Relaxed surfaces of Nd2Zr2O7 (Fd-3m)

Miller indices refer to the conventional cell with roughly a = 10.7 Å. A slab's termination, or an adsorbate's site, needn't be the most stable one. Unless it was free, the lattice is the bulk crystal's, which may come from another functional.

A (211) slab (16 Nd, 56 O and 16 Zr atoms), relaxed in r2SCAN with the first 32 atoms held:
88
Lattice="7.5729 0 0 0 18.5498 0 0 0 24.2645" pbc="T T F"
O 1.893 5.662 10.684
O 1.893 10.299 10.684
Nd 1.893 3.092 11.039
Zr 5.68 3.092 11.039
O 5.68 10.048 11.039
Zr 1.893 12.367 11.039
Nd 5.68 12.367 11.039
O 5.68 14.685 11.039
O 1.893 0.521 11.395
O 1.893 14.434 11.395
O 4.094 2.067 11.954
O 7.265 2.067 11.954
O 4.094 6.705 11.954
O 7.265 6.705 11.954
Zr 0 0 12.132
Zr 3.786 0 12.132
Nd 0 9.275 12.132
Nd 3.786 9.275 12.132
O 0.308 11.845 12.31
O 3.478 11.845 12.31
O 0.308 16.483 12.31
O 3.478 16.483 12.31
O 5.68 4.116 12.87
O 5.68 18.028 12.87
O 1.893 3.865 13.225
Nd 1.893 6.183 13.225
Zr 5.68 6.183 13.225
O 1.893 8.502 13.225
Zr 1.893 15.458 13.225
Nd 5.68 15.458 13.225
O 5.68 8.251 13.581
O 5.68 12.888 13.581
O 4.861 0.988 7.731
O 0.135 9.544 7.696
Nd 3.736 3.225 7.819
O 3.564 5.344 7.789
O 2.957 10.49 7.771
Zr 3.873 12.08 7.909
O 5.579 16.203 8.531
O 1.52 6.997 8.589
O 5.487 11.533 8.596
O 1.985 2.213 8.771
Zr 1.612 9.063 8.836
Zr 5.582 18.123 8.824
Nd 5.799 9.081 8.893
O 1.884 16.312 8.904
Nd 1.903 0.02 9.13
O 5.706 6.623 9.256
Zr 3.543 6.335 9.521
O 3.591 8.346 9.535
O 3.414 13.124 9.533
O 0.275 13.037 9.797
Zr 0.05 6.3 9.908
Nd 0.066 15.185 9.897
O 4.116 3.761 9.964
O 7.212 18.415 9.991
O 0.073 8.396 10.072
Nd 3.694 15.45 10.065
O 4.072 18.043 10.134
O 7.161 4.111 10.191
O 0.285 0.507 14.131
O 3.374 14.439 14.073
Nd 7.481 3.1 14.2
O 3.859 10.154 14.193
O 3.425 0.135 14.274
O 0.33 14.789 14.3
Nd 3.853 3.364 14.368
Zr 3.836 12.249 14.356
O 4.061 5.512 14.468
O 7.2 5.425 14.732
O 7.377 10.203 14.729
Zr 7.329 12.215 14.743
O 1.919 11.926 15.009
Nd 5.69 18.529 15.134
Zr 1.795 0.427 15.441
O 5.67 2.238 15.361
Nd 2.013 9.469 15.371
Zr 5.399 9.487 15.428
O 5.771 16.337 15.493
O 1.792 2.347 15.733
O 1.701 7.017 15.669
O 5.307 11.553 15.675
Zr 0.087 6.47 16.356
Nd 7.522 15.325 16.445
O 6.743 8.06 16.493
O 7.351 13.206 16.476
O 1.075 17.562 16.533
O 3.922 9.006 16.568

A (211) slab with OH added as an adsorbate (1 H, 16 Nd, 57 O and 16 Zr atoms, net moment 1 μB), relaxed in r2SCAN with the first 52 atoms held:
90
Lattice="7.5729 0 0 0 18.5498 0 0 0 24.2645" pbc="T T F"
O 0.135 9.544 6.446
O 4.861 0.988 6.481
O 3.564 5.344 6.539
O 2.957 10.49 6.521
Nd 3.736 3.225 6.569
Zr 3.873 12.08 6.659
O 1.52 6.997 7.339
O 5.487 11.533 7.346
O 5.579 16.203 7.281
O 1.985 2.213 7.521
Zr 1.612 9.063 7.586
Nd 5.799 9.081 7.643
Zr 5.582 18.123 7.574
O 1.884 16.312 7.654
Nd 1.903 0.02 7.88
O 5.706 6.623 8.006
Zr 3.543 6.335 8.271
O 3.591 8.346 8.285
O 3.414 13.124 8.283
O 0.275 13.037 8.547
Nd 0.066 15.185 8.647
O 4.116 3.761 8.714
Zr 0.05 6.3 8.658
O 7.212 18.415 8.741
O 0.073 8.396 8.822
Nd 3.694 15.45 8.815
O 7.161 4.111 8.941
O 4.072 18.043 8.884
O 1.893 5.662 9.434
O 1.893 10.299 9.434
Nd 1.893 3.092 9.789
Zr 5.68 3.092 9.789
O 5.68 10.048 9.789
Zr 1.893 12.367 9.789
Nd 5.68 12.367 9.789
O 5.68 14.685 9.789
O 1.893 0.521 10.145
O 1.893 14.434 10.145
O 4.094 2.067 10.704
O 7.265 2.067 10.704
O 4.094 6.705 10.704
O 7.265 6.705 10.704
Zr 0 0 10.882
Zr 3.786 0 10.882
Nd 0 9.275 10.882
Nd 3.786 9.275 10.882
O 0.308 11.845 11.06
O 3.478 11.845 11.06
O 0.308 16.483 11.06
O 3.478 16.483 11.06
O 5.68 4.116 11.62
O 5.68 18.028 11.62
O 1.848 3.833 11.929
Nd 2.056 6.211 11.85
Zr 5.551 6.272 11.98
O 1.908 8.501 12.008
Zr 1.932 15.402 12.009
O 5.723 13.007 12.109
Nd 5.651 15.319 12.055
O 5.629 8.243 12.514
O 3.481 14.357 12.826
O 0.233 0.541 12.882
Nd 7.464 3.127 12.946
O 0.32 14.446 12.897
O 3.496 0.341 12.991
O 3.902 10.201 12.962
Zr 3.905 12.31 13.032
Nd 3.824 3.238 13.058
O 3.983 5.488 13.129
Zr 7.41 12.225 13.229
O 7.436 10.219 13.308
O 7.098 5.478 13.555
O 1.95 11.992 13.737
O 1.783 16.704 13.707
Nd 5.684 18.534 13.875
Zr 1.766 0.261 14.085
O 5.672 2.231 14.115
Nd 2.039 9.474 14.137
Zr 5.468 9.578 14.215
O 6.009 16.294 14.24
O 5.496 11.721 14.292
O 1.872 2.204 14.372
O 1.752 7.056 14.431
Nd 0.311 15.43 14.94
Zr 0.093 6.578 15.065
O 0.171 13.07 15.194
O 6.867 8.261 15.265
O 3.984 9.185 15.371
O 0.547 18.096 15.711
H 0.391 0.078 16.496

A (211) slab with OH added as an adsorbate (1 H, 16 Nd, 57 O and 16 Zr atoms, net moment 1 μB), relaxed in r2SCAN with the first 52 atoms held:
90
Lattice="7.5729 0 0 0 18.5498 0 0 0 24.2645" pbc="T T F"
O 0.135 9.544 6.446
O 4.861 0.988 6.481
O 3.564 5.344 6.539
O 2.957 10.49 6.521
Nd 3.736 3.225 6.569
Zr 3.873 12.08 6.659
O 1.52 6.997 7.339
O 5.487 11.533 7.346
O 5.579 16.203 7.281
O 1.985 2.213 7.521
Zr 1.612 9.063 7.586
Nd 5.799 9.081 7.643
Zr 5.582 18.123 7.574
O 1.884 16.312 7.654
Nd 1.903 0.02 7.88
O 5.706 6.623 8.006
Zr 3.543 6.335 8.271
O 3.591 8.346 8.285
O 3.414 13.124 8.283
O 0.275 13.037 8.547
Nd 0.066 15.185 8.647
O 4.116 3.761 8.714
Zr 0.05 6.3 8.658
O 7.212 18.415 8.741
O 0.073 8.396 8.822
Nd 3.694 15.45 8.815
O 7.161 4.111 8.941
O 4.072 18.043 8.884
O 1.893 5.662 9.434
O 1.893 10.299 9.434
Nd 1.893 3.092 9.789
Zr 5.68 3.092 9.789
O 5.68 10.048 9.789
Zr 1.893 12.367 9.789
Nd 5.68 12.367 9.789
O 5.68 14.685 9.789
O 1.893 0.521 10.145
O 1.893 14.434 10.145
O 4.094 2.067 10.704
O 7.265 2.067 10.704
O 4.094 6.705 10.704
O 7.265 6.705 10.704
Zr 0 0 10.882
Zr 3.786 0 10.882
Nd 0 9.275 10.882
Nd 3.786 9.275 10.882
O 0.308 11.845 11.06
O 3.478 11.845 11.06
O 0.308 16.483 11.06
O 3.478 16.483 11.06
O 5.68 4.116 11.62
O 5.68 18.028 11.62
O 1.848 3.838 11.923
Nd 2.059 6.208 11.855
Zr 1.91 15.346 11.942
Zr 5.545 6.265 11.986
O 1.907 8.511 12.008
Nd 5.611 15.34 12.037
O 5.727 13.017 12.118
O 5.627 8.25 12.513
O 0.314 0.575 12.818
O 3.46 14.364 12.802
Nd 7.46 3.141 12.932
O 0.314 14.544 12.949
O 3.438 0.315 12.986
Nd 3.818 3.205 13.049
O 3.909 10.208 12.961
Zr 3.891 12.301 13.042
O 3.985 5.48 13.124
Zr 7.401 12.239 13.247
O 7.429 10.242 13.321
O 7.107 5.494 13.548
O 1.945 12.011 13.724
Nd 5.83 18.54 13.949
O 2.118 16.551 13.953
O 5.67 2.238 14.075
Nd 2.038 9.481 14.132
H 3.013 16.196 14.07
Zr 1.716 0.339 14.191
Zr 5.47 9.567 14.218
O 5.781 16.215 14.215
O 5.485 11.725 14.307
O 1.847 2.26 14.429
O 1.758 7.067 14.426
Nd 0.123 15.537 14.988
Zr 0.106 6.574 15.066
O 7.52 13.136 15.221
O 6.868 8.255 15.257
O 0.253 18.004 15.273
O 3.979 9.185 15.365

A (211) slab with OH added as an adsorbate (1 H, 16 Nd, 57 O and 16 Zr atoms, net moment 1 μB), relaxed in r2SCAN with the first 52 atoms held:
90
Lattice="7.5729 0 0 0 18.5498 0 0 0 24.2645" pbc="T T F"
O 0.135 9.544 6.446
O 4.861 0.988 6.481
O 3.564 5.344 6.539
O 2.957 10.49 6.521
Nd 3.736 3.225 6.569
Zr 3.873 12.08 6.659
O 1.52 6.997 7.339
O 5.487 11.533 7.346
O 5.579 16.203 7.281
O 1.985 2.213 7.521
Zr 1.612 9.063 7.586
Nd 5.799 9.081 7.643
Zr 5.582 18.123 7.574
O 1.884 16.312 7.654
Nd 1.903 0.02 7.88
O 5.706 6.623 8.006
Zr 3.543 6.335 8.271
O 3.591 8.346 8.285
O 3.414 13.124 8.283
O 0.275 13.037 8.547
Nd 0.066 15.185 8.647
O 4.116 3.761 8.714
Zr 0.05 6.3 8.658
O 7.212 18.415 8.741
O 0.073 8.396 8.822
Nd 3.694 15.45 8.815
O 7.161 4.111 8.941
O 4.072 18.043 8.884
O 1.893 5.662 9.434
O 1.893 10.299 9.434
Nd 1.893 3.092 9.789
Zr 5.68 3.092 9.789
O 5.68 10.048 9.789
Zr 1.893 12.367 9.789
Nd 5.68 12.367 9.789
O 5.68 14.685 9.789
O 1.893 0.521 10.145
O 1.893 14.434 10.145
O 4.094 2.067 10.704
O 7.265 2.067 10.704
O 4.094 6.705 10.704
O 7.265 6.705 10.704
Zr 0 0 10.882
Zr 3.786 0 10.882
Nd 0 9.275 10.882
Nd 3.786 9.275 10.882
O 0.308 11.845 11.06
O 3.478 11.845 11.06
O 0.308 16.483 11.06
O 3.478 16.483 11.06
O 5.68 4.116 11.62
O 5.68 18.028 11.62
Nd 2.045 6.204 11.847
O 1.849 3.829 11.929
Zr 5.554 6.262 11.975
O 1.908 8.496 12.006
Zr 1.941 15.425 12.002
O 5.714 13.023 12.104
Nd 5.701 15.348 12.057
O 5.612 8.251 12.499
O 3.472 14.373 12.846
O 3.449 0.447 12.851
O 0.25 0.47 12.94
O 0.335 14.408 12.861
Nd 7.492 3.029 12.966
Nd 3.842 3.269 13.031
O 3.879 10.207 12.964
Zr 3.914 12.315 13.024
O 3.984 5.506 13.13
Zr 7.395 12.184 13.197
O 7.433 10.188 13.286
O 7.088 5.46 13.553
O 1.946 11.982 13.733
O 1.756 16.699 13.82
Nd 5.518 18.517 13.938
Zr 1.973 0.274 14.097
O 5.649 2.205 14.105
Nd 2.032 9.438 14.142
Zr 5.459 9.556 14.201
O 5.493 11.705 14.27
O 6.163 16.316 14.285
O 1.814 2.217 14.377
O 1.747 7.033 14.422
Nd 0.38 15.226 14.925
Zr 0.086 6.549 15.056
O 0.264 12.928 15.136
O 6.862 8.24 15.241
O 3.981 9.155 15.361
O 3.51 18.53 15.576
H 3.62 0.731 16.168

A (211) slab (16 Nd, 56 O and 16 Zr atoms), relaxed in r2SCAN with the first 52 atoms held:
88
Lattice="7.5729 0 0 0 18.5498 0 0 0 24.2645" pbc="T T F"
O 0.135 9.544 6.446
O 4.861 0.988 6.481
O 3.564 5.344 6.539
O 2.957 10.49 6.521
Nd 3.736 3.225 6.569
Zr 3.873 12.08 6.659
O 1.52 6.997 7.339
O 5.487 11.533 7.346
O 5.579 16.203 7.281
O 1.985 2.213 7.521
Zr 1.612 9.063 7.586
Nd 5.799 9.081 7.643
Zr 5.582 18.123 7.574
O 1.884 16.312 7.654
Nd 1.903 0.02 7.88
O 5.706 6.623 8.006
Zr 3.543 6.335 8.271
O 3.591 8.346 8.285
O 3.414 13.124 8.283
O 0.275 13.037 8.547
Nd 0.066 15.185 8.647
O 4.116 3.761 8.714
Zr 0.05 6.3 8.658
O 7.212 18.415 8.741
O 0.073 8.396 8.822
Nd 3.694 15.45 8.815
O 7.161 4.111 8.941
O 4.072 18.043 8.884
O 1.893 5.662 9.434
O 1.893 10.299 9.434
Nd 1.893 3.092 9.789
Zr 5.68 3.092 9.789
O 5.68 10.048 9.789
Zr 1.893 12.367 9.789
Nd 5.68 12.367 9.789
O 5.68 14.685 9.789
O 1.893 0.521 10.145
O 1.893 14.434 10.145
O 4.094 2.067 10.704
O 7.265 2.067 10.704
O 4.094 6.705 10.704
O 7.265 6.705 10.704
Zr 0 0 10.882
Zr 3.786 0 10.882
Nd 0 9.275 10.882
Nd 3.786 9.275 10.882
O 0.308 11.845 11.06
O 3.478 11.845 11.06
O 0.308 16.483 11.06
O 3.478 16.483 11.06
O 5.68 4.116 11.62
O 5.68 18.028 11.62
O 1.852 3.833 11.931
Nd 2.048 6.234 11.854
Zr 1.942 15.293 11.896
Zr 5.57 6.302 11.974
O 1.894 8.506 11.989
Nd 5.663 15.31 12.113
O 5.762 13.05 12.195
O 5.669 8.26 12.479
O 3.454 14.409 12.849
O 0.267 0.511 12.897
Nd 7.448 3.155 12.946
O 3.903 10.164 12.942
O 3.433 0.182 13.004
O 0.402 14.673 13.032
Nd 3.833 3.339 13.082
O 3.989 5.538 13.141
Zr 3.878 12.269 13.074
O 7.417 10.262 13.451
Zr 7.4 12.284 13.457
O 7.066 5.46 13.555
O 1.984 11.961 13.726
Nd 5.673 18.524 13.858
O 5.642 2.227 14.085
Nd 2.032 9.489 14.133
Zr 1.805 0.44 14.167
Zr 5.444 9.566 14.235
O 5.374 11.658 14.343
O 5.898 16.325 14.292
O 1.718 7.049 14.378
O 1.826 2.363 14.468
Zr 0.09 6.543 15.075
O 7.435 13.209 15.215
Nd 0.107 15.343 15.181
O 6.805 8.182 15.277
O 1.249 17.528 15.297
O 3.948 9.146 15.37
